Relaxed structures from a DFT study of a free-standing (001) film of 6 cation layers cut from monoclinic (P21/c) HfO2; 2×1 cell, bare, doped with 1 Ti for Hf per 53 Å² cell

They can include metastable forms, forms that only their symmetry keeps from distorting, and reference structures, such as a clean host or a free molecule. Many lattices were held, and may come from another functional. Learned potentials proposed many of the starting structures, and made any amorphous part.

A film (23 Hf, 48 O and 1 Ti atoms), relaxed in r2SCAN+rVV10:
72
Lattice="10.1736 0 0 0 5.1829 0 0 0 29.2" pbc="T T F"
O 4.046 1.513 7.018
O 9.134 1.512 7.016
O 1.266 4.167 7.354
O 6.351 4.168 7.353
Hf 2.822 0.237 7.926
Hf 7.909 0.237 7.924
Hf 0.092 2.768 8.165
Hf 5.178 2.769 8.166
O 1.588 1.542 8.678
O 6.675 1.543 8.675
O 3.601 3.874 9.075
O 8.689 3.873 9.07
O 3.959 1.21 9.586
O 9.046 1.209 9.582
O 0.827 3.519 10.088
O 5.914 3.521 10.087
Hf 2.488 2.368 10.487
Hf 7.575 2.368 10.484
Hf 4.732 4.952 10.87
Hf 9.821 4.954 10.868
O 1.282 0.94 11.257
O 6.366 0.942 11.256
O 3.157 3.869 11.812
O 8.245 3.87 11.805
O 8.7 1.341 12.149
O 3.613 1.341 12.155
O 0.395 4.262 12.748
O 5.483 4.257 12.747
Hf 2.073 0.225 13.099
Hf 7.16 0.224 13.093
Hf 4.286 2.81 13.51
Hf 9.376 2.809 13.504
O 0.876 1.674 13.853
O 5.956 1.667 13.856
O 2.729 3.918 14.463
O 7.818 3.917 14.452
O 3.2 1.263 14.769
O 8.286 1.263 14.756
O 5.055 3.51 15.372
O 10.142 3.504 15.37
Hf 1.644 2.372 15.718
Hf 6.725 2.365 15.713
Hf 3.857 4.955 16.134
Hf 8.946 4.958 16.115
O 0.454 0.917 16.471
O 5.528 0.923 16.488
O 2.313 3.839 17.076
O 7.405 3.843 17.053
O 2.774 1.312 17.427
O 7.857 1.309 17.4
O 4.642 4.239 17.978
O 9.727 4.254 17.965
Hf 1.196 0.227 18.357
Hf 6.295 0.212 18.363
Hf 8.524 2.812 18.711
Hf 3.441 2.81 18.75
O 0.026 1.689 19.115
O 5.109 1.66 19.15
O 7.026 3.902 19.599
O 1.972 3.968 19.639
O 7.408 1.224 20.13
O 2.291 1.294 20.173
O 9.381 3.647 20.536
O 4.349 3.623 20.57
Hf 5.869 2.391 21.024
Hf 0.679 2.386 21.051
Ti 8.207 4.909 21.185
Hf 3.092 4.924 21.299
O 9.612 0.946 21.77
O 4.653 1.037 21.842
O 7.081 3.842 22.099
O 1.838 3.65 22.184

A film (23 Hf, 48 O and 1 Ti atoms), relaxed in r2SCAN+rVV10:
72
Lattice="10.1736 0 0 0 5.1829 0 0 0 29.2" pbc="T T F"
O 4.054 1.521 7.017
O 9.143 1.52 7.014
O 1.273 4.176 7.354
O 6.358 4.177 7.356
Hf 2.831 0.245 7.925
Hf 7.919 0.246 7.922
Hf 0.101 2.775 8.165
Hf 5.186 2.776 8.167
O 1.598 1.551 8.676
O 6.687 1.554 8.672
O 3.609 3.88 9.074
O 8.696 3.88 9.07
O 3.968 1.216 9.583
O 9.057 1.216 9.579
O 0.835 3.526 10.088
O 5.919 3.521 10.092
Hf 2.498 2.376 10.485
Hf 7.586 2.376 10.482
Hf 4.742 4.961 10.869
Hf 9.83 4.962 10.866
O 6.382 0.942 11.247
O 1.292 0.948 11.255
O 3.165 3.877 11.811
O 8.254 3.878 11.805
O 8.712 1.351 12.145
O 3.624 1.35 12.151
O 0.404 4.271 12.748
O 5.486 4.277 12.753
Hf 2.083 0.234 13.097
Hf 7.171 0.234 13.091
Hf 4.296 2.819 13.506
Hf 9.386 2.817 13.502
O 5.978 1.693 13.836
O 0.885 1.682 13.852
O 2.737 3.927 14.462
O 7.828 3.925 14.451
O 3.209 1.272 14.763
O 8.3 1.267 14.752
O 5.059 3.511 15.374
O 10.15 3.512 15.371
Hf 1.651 2.381 15.717
Hf 6.744 2.384 15.701
Hf 3.863 4.963 16.126
Hf 8.955 4.964 16.122
O 5.546 0.927 16.45
O 0.461 0.927 16.478
O 2.32 3.848 17.072
O 7.416 3.85 17.053
O 2.781 1.318 17.42
O 7.878 1.33 17.393
O 4.648 4.268 17.977
O 9.746 4.254 17.976
Hf 6.297 0.261 18.331
Hf 1.205 0.236 18.354
Hf 3.468 2.815 18.735
Hf 8.522 2.823 18.736
O 0.034 1.688 19.136
O 5.117 1.686 19.104
O 2.013 3.989 19.641
O 7.09 4.03 19.586
O 7.378 1.337 20.117
O 2.327 1.297 20.197
O 4.375 3.557 20.573
O 9.391 3.639 20.581
Ti 5.796 2.341 20.979
Hf 0.692 2.367 21.067
Hf 3.118 4.873 21.262
Hf 8.066 4.909 21.263
O 4.832 1.025 21.749
O 9.66 0.988 21.838
O 6.831 3.491 22.058
O 1.88 3.657 22.186

A film (23 Hf, 48 O and 1 Ti atoms), relaxed in r2SCAN+rVV10:
72
Lattice="10.1736 0 0 0 5.1829 0 0 0 29.1" pbc="T T F"
O 4.024 1.488 6.98
O 9.112 1.488 6.978
O 1.244 4.144 7.316
O 6.329 4.145 7.314
Hf 2.799 0.214 7.888
Hf 7.887 0.214 7.886
Hf 0.07 2.744 8.128
Hf 5.156 2.746 8.127
O 1.566 1.519 8.64
O 6.653 1.52 8.636
O 8.666 3.849 9.032
O 3.579 3.851 9.036
O 3.936 1.188 9.548
O 9.024 1.185 9.544
O 5.893 3.498 10.046
O 0.804 3.494 10.051
Hf 7.553 2.346 10.445
Hf 2.465 2.343 10.451
Hf 4.709 4.928 10.829
Hf 9.798 4.929 10.83
O 1.26 0.914 11.218
O 6.344 0.918 11.214
O 3.135 3.845 11.771
O 8.223 3.844 11.767
O 3.591 1.317 12.12
O 8.678 1.316 12.11
O 0.374 4.234 12.711
O 5.462 4.234 12.702
Hf 2.053 0.2 13.061
Hf 7.135 0.202 13.051
Hf 4.264 2.792 13.472
Hf 9.358 2.781 13.465
O 0.85 1.639 13.815
O 5.938 1.651 13.813
O 2.704 3.893 14.419
O 7.797 3.894 14.412
O 3.18 1.243 14.742
O 8.262 1.237 14.717
O 5.044 3.507 15.321
O 10.112 3.463 15.338
Hf 1.626 2.337 15.687
Hf 6.704 2.355 15.667
Hf 3.817 4.926 16.11
Hf 8.917 4.929 16.065
O 0.427 0.871 16.428
O 5.502 0.92 16.436
O 2.314 3.771 17.007
O 7.423 3.807 17.027
O 2.668 1.249 17.438
O 7.853 1.289 17.366
O 4.643 4.223 17.914
O 9.78 4.246 17.915
Ti 1.062 0.256 18.214
Hf 6.23 0.254 18.307
Hf 3.351 2.847 18.711
Hf 8.526 2.809 18.671
O 0.097 1.607 19.049
O 5.056 1.69 19.081
O 1.983 4.284 19.475
O 7.072 4 19.554
O 7.414 1.356 20.065
O 2.409 1.601 20.267
O 9.419 3.645 20.446
O 4.322 3.718 20.478
Hf 5.82 2.483 20.976
Hf 0.737 2.473 21.057
Hf 8.197 4.982 21.203
Hf 3.109 5.08 21.192
O 4.714 1.073 21.819
O 9.727 1.063 21.82
O 6.976 3.733 22.122
O 1.831 3.844 22.094

A film (23 Hf, 48 O and 1 Ti atoms), relaxed in r2SCAN+rVV10:
72
Lattice="10.1736 0 0 0 5.1829 0 0 0 29.1" pbc="T T F"
O 4.025 1.532 6.977
O 9.107 1.529 6.983
O 1.241 4.187 7.31
O 6.328 4.187 7.317
Hf 2.798 0.256 7.882
Hf 7.882 0.257 7.892
Hf 0.068 2.789 8.125
Hf 5.154 2.788 8.128
O 1.565 1.562 8.633
O 6.649 1.562 8.645
O 3.577 3.893 9.029
O 8.665 3.891 9.035
O 3.935 1.23 9.542
O 9.019 1.227 9.554
O 0.804 3.538 10.042
O 5.892 3.546 10.053
Hf 2.463 2.389 10.441
Hf 7.551 2.39 10.452
Hf 4.713 4.981 10.83
Hf 9.795 4.966 10.833
O 1.261 0.954 11.211
O 6.335 0.979 11.231
O 3.138 3.889 11.762
O 8.216 3.889 11.768
O 3.59 1.365 12.107
O 8.678 1.354 12.131
O 0.382 4.26 12.697
O 5.448 4.307 12.723
Hf 2.049 0.237 13.046
Hf 7.138 0.26 13.075
Hf 4.271 2.829 13.455
Hf 9.331 2.837 13.483
O 0.839 1.671 13.805
O 5.949 1.726 13.832
O 2.746 3.934 14.418
O 7.81 3.981 14.395
O 3.187 1.275 14.708
O 8.182 1.341 14.78
O 5.098 3.491 15.333
O 10.135 3.525 15.307
Ti 6.604 2.332 15.627
Hf 1.593 2.35 15.658
Hf 8.855 4.931 16.067
Hf 3.843 4.951 16.055
O 0.404 0.896 16.405
O 5.571 0.973 16.374
O 7.356 3.654 16.934
O 2.313 3.82 16.992
O 2.753 1.282 17.335
O 7.878 1.149 17.431
O 4.626 4.248 17.876
O 9.702 4.175 17.877
Hf 1.156 0.183 18.262
Hf 6.266 0.201 18.31
Hf 8.501 2.74 18.638
Hf 3.423 2.794 18.653
O 5.087 1.646 19.053
O 10.169 1.609 19.067
O 7.05 3.934 19.542
O 1.946 3.938 19.553
O 2.316 1.282 20.063
O 7.374 1.271 20.105
O 4.327 3.627 20.451
O 9.404 3.586 20.459
Hf 0.733 2.376 20.975
Hf 5.809 2.388 20.988
Hf 3.082 4.92 21.213
Hf 8.187 4.904 21.215
O 4.627 0.997 21.795
O 9.743 0.969 21.792
O 1.864 3.639 22.12
O 6.943 3.65 22.123
